Relaxed structures: HfTaPd6

One point defect at a time was put into HfTaPd6: Hf vacancy; Ta vacancy; Pd-on-Ta antisite. The perfect cell has 48 atoms. Its lattice was held, and the atoms relaxed.

HfTaPd6 (P63/mmc), relaxed in r2SCAN:
{"group": "P6_3/mmc", "cell": {"a": 5.562, "c": 9.251}, "sites": [["Hf", "2d", "1/3", "2/3", 0.75], ["Pd", "6g", 0, 0.5, 0], ["Pd", "6h", 0.1654, 0.3309, 0.25], ["Ta", "2a", 0, 0, 0]]}

HfTaPd6 (P63/mmc), relaxed in PBEsol:
{"group": "P6_3/mmc", "cell": {"a": 5.53, "c": 9.191}, "sites": [["Hf", "2c", "1/3", "2/3", 0.25], ["Pd", "6g", 0, 0.5, 0], ["Pd", "6h", 0.1657, 0.3314, 0.75], ["Ta", "2a", 0, 0, 0]]}

HfTaPd6 (P63/mmc), relaxed in r2SCAN+D3(BJ)-ATM:
{"group": "P6_3/mmc", "cell": {"a": 5.55, "c": 9.228}, "sites": [["Hf", "2c", "1/3", "2/3", 0.25], ["Pd", "6g", 0, 0.5, 0], ["Pd", "6h", 0.1655, 0.331, 0.75], ["Ta", "2a", 0, 0, 0]]}

A neutral Hf vacancy in HfTaPd6 (P63/mmc), 48-atom cell, relaxed in r2SCAN:
{"group": "P-62m", "cell": {"a": 9.634, "c": 9.251}, "sites": [["Hf", "2c", "1/3", "2/3", 0], ["Hf", "3g", 0, 0.6713, 0.5], ["Pd", "3f", 0, 0.5002, 0], ["Pd", "3g", 0, 0.1673, 0.5], ["Pd", "6i", 0, 0.834, 0.2481], ["Pd", "6j", 0.1657, 0.8338, 0], ["Pd", "6k", 0.1656, 0.4998, 0.5], ["Pd", "12l", 0.1666, 0.6664, 0.2493], ["Ta", "6i", 0, 0.3305, 0.2471]]}

A neutral Hf vacancy in HfTaPd6 (P63/mmc), 48-atom cell, relaxed in PBEsol:
{"group": "P-62m", "cell": {"a": 9.579, "c": 9.191}, "sites": [["Hf", "2c", "1/3", "2/3", 0], ["Hf", "3g", 0, 0.6709, 0.5], ["Pd", "3f", 0, 0.5004, 0], ["Pd", "3g", 0, 0.1669, 0.5], ["Pd", "6i", 0, 0.8342, 0.2478], ["Pd", "6j", 0.1651, 0.8336, 0], ["Pd", "6k", 0.1659, 0.5, 0.5], ["Pd", "12l", 0.1665, 0.6665, 0.2492], ["Ta", "6i", 0, 0.3304, 0.2471]]}

A neutral Hf vacancy in HfTaPd6 (P63/mmc), 48-atom cell, relaxed in r2SCAN+D3(BJ)-ATM:
{"group": "P-62m", "cell": {"a": 9.613, "c": 9.228}, "sites": [["Hf", "2c", "1/3", "2/3", 0], ["Hf", "3g", 0, 0.6713, 0.5], ["Pd", "3f", 0, 0.5002, 0], ["Pd", "3g", 0, 0.1672, 0.5], ["Pd", "6i", 0, 0.8342, 0.2479], ["Pd", "6j", 0.1656, 0.8339, 0], ["Pd", "6k", 0.1657, 0.4999, 0.5], ["Pd", "12l", 0.1666, 0.6665, 0.2494], ["Ta", "6i", 0, 0.3306, 0.2471]]}

A neutral Ta vacancy in HfTaPd6 (P63/mmc), 48-atom cell, relaxed in r2SCAN:
{"group": "P-31m", "cell": {"a": 9.634, "c": 9.251}, "sites": [["Hf", "6k", 0, 0.3313, 0.7526], ["Pd", "3f", 0, 0.5, 0], ["Pd", "3g", 0, 0.5, 0.5], ["Pd", "6i", 0.1677, 0.3354, 0], ["Pd", "6j", 0.167, 0.334, 0.5], ["Pd", "6k", 0, 0.1674, 0.2534], ["Pd", "12l", 0.1668, 0.5011, 0.2507], ["Ta", "1b", 0, 0, 0.5], ["Ta", "2c", "1/3", "2/3", 0], ["Ta", "2d", "1/3", "2/3", 0.5]]}

A neutral Ta vacancy in HfTaPd6 (P63/mmc), 48-atom cell, relaxed in PBEsol:
{"group": "P-31m", "cell": {"a": 9.579, "c": 9.191}, "sites": [["Hf", "6k", 0, 0.3311, 0.7526], ["Pd", "3f", 0, 0.5, 0], ["Pd", "3g", 0, 0.5, 0.5], ["Pd", "6i", 0.1675, 0.3349, 0], ["Pd", "6j", 0.167, 0.3339, 0.5], ["Pd", "6k", 0, 0.1677, 0.2531], ["Pd", "12l", 0.1665, 0.5007, 0.2506], ["Ta", "1b", 0, 0, 0.5], ["Ta", "2c", "1/3", "2/3", 0], ["Ta", "2d", "1/3", "2/3", 0.5]]}

A neutral Ta vacancy in HfTaPd6 (P63/mmc), 48-atom cell, relaxed in r2SCAN+D3(BJ)-ATM:
{"group": "P-31m", "cell": {"a": 9.613, "c": 9.228}, "sites": [["Hf", "6k", 0, 0.3313, 0.7526], ["Pd", "3f", 0, 0.5, 0], ["Pd", "3g", 0, 0.5, 0.5], ["Pd", "6i", 0.1674, 0.3349, 0], ["Pd", "6j", 0.167, 0.3339, 0.5], ["Pd", "6k", 0, 0.1673, 0.253], ["Pd", "12l", 0.1667, 0.501, 0.2506], ["Ta", "1b", 0, 0, 0.5], ["Ta", "2c", "1/3", "2/3", 0], ["Ta", "2d", "1/3", "2/3", 0.5]]}

A neutral Pd-on-Ta antisite in HfTaPd6 (P63/mmc), 48-atom cell, relaxed in r2SCAN:
{"group": "P-31m", "cell": {"a": 9.634, "c": 9.251}, "sites": [["Hf", "6k", 0, 0.3315, 0.7521], ["Pd", "1a", 0, 0, 0], ["Pd", "3f", 0, 0.5, 0], ["Pd", "3g", 0, 0.5, 0.5], ["Pd", "6i", 0.1695, 0.339, 0], ["Pd", "6j", 0.1672, 0.3344, 0.5], ["Pd", "6k", 0, 0.1671, 0.2545], ["Pd", "12l", 0.1669, 0.5013, 0.2512], ["Ta", "1b", 0, 0, 0.5], ["Ta", "2c", "1/3", "2/3", 0], ["Ta", "2d", "1/3", "2/3", 0.5]]}

A neutral Pd-on-Ta antisite in HfTaPd6 (P63/mmc), 48-atom cell, relaxed in PBEsol:
{"group": "P-31m", "cell": {"a": 9.579, "c": 9.191}, "sites": [["Hf", "6k", 0, 0.3314, 0.7521], ["Pd", "1a", 0, 0, 0], ["Pd", "3f", 0, 0.5, 0], ["Pd", "3g", 0, 0.5, 0.5], ["Pd", "6i", 0.1692, 0.3384, 0], ["Pd", "6j", 0.1672, 0.3343, 0.5], ["Pd", "6k", 0, 0.1672, 0.2541], ["Pd", "12l", 0.1666, 0.5009, 0.2511], ["Ta", "1b", 0, 0, 0.5], ["Ta", "2c", "1/3", "2/3", 0], ["Ta", "2d", "1/3", "2/3", 0.5]]}

A neutral Pd-on-Ta antisite in HfTaPd6 (P63/mmc), 48-atom cell, relaxed in r2SCAN+D3(BJ)-ATM:
{"group": "P-31m", "cell": {"a": 9.613, "c": 9.228}, "sites": [["Hf", "6k", 0, 0.3315, 0.7521], ["Pd", "1a", 0, 0, 0], ["Pd", "3f", 0, 0.5, 0], ["Pd", "3g", 0, 0.5, 0.5], ["Pd", "6i", 0.1694, 0.3387, 0], ["Pd", "6j", 0.1672, 0.3343, 0.5], ["Pd", "6k", 0, 0.1671, 0.2543], ["Pd", "12l", 0.1668, 0.5012, 0.2512], ["Ta", "1b", 0, 0, 0.5], ["Ta", "2c", "1/3", "2/3", 0], ["Ta", "2d", "1/3", "2/3", 0.5]]}
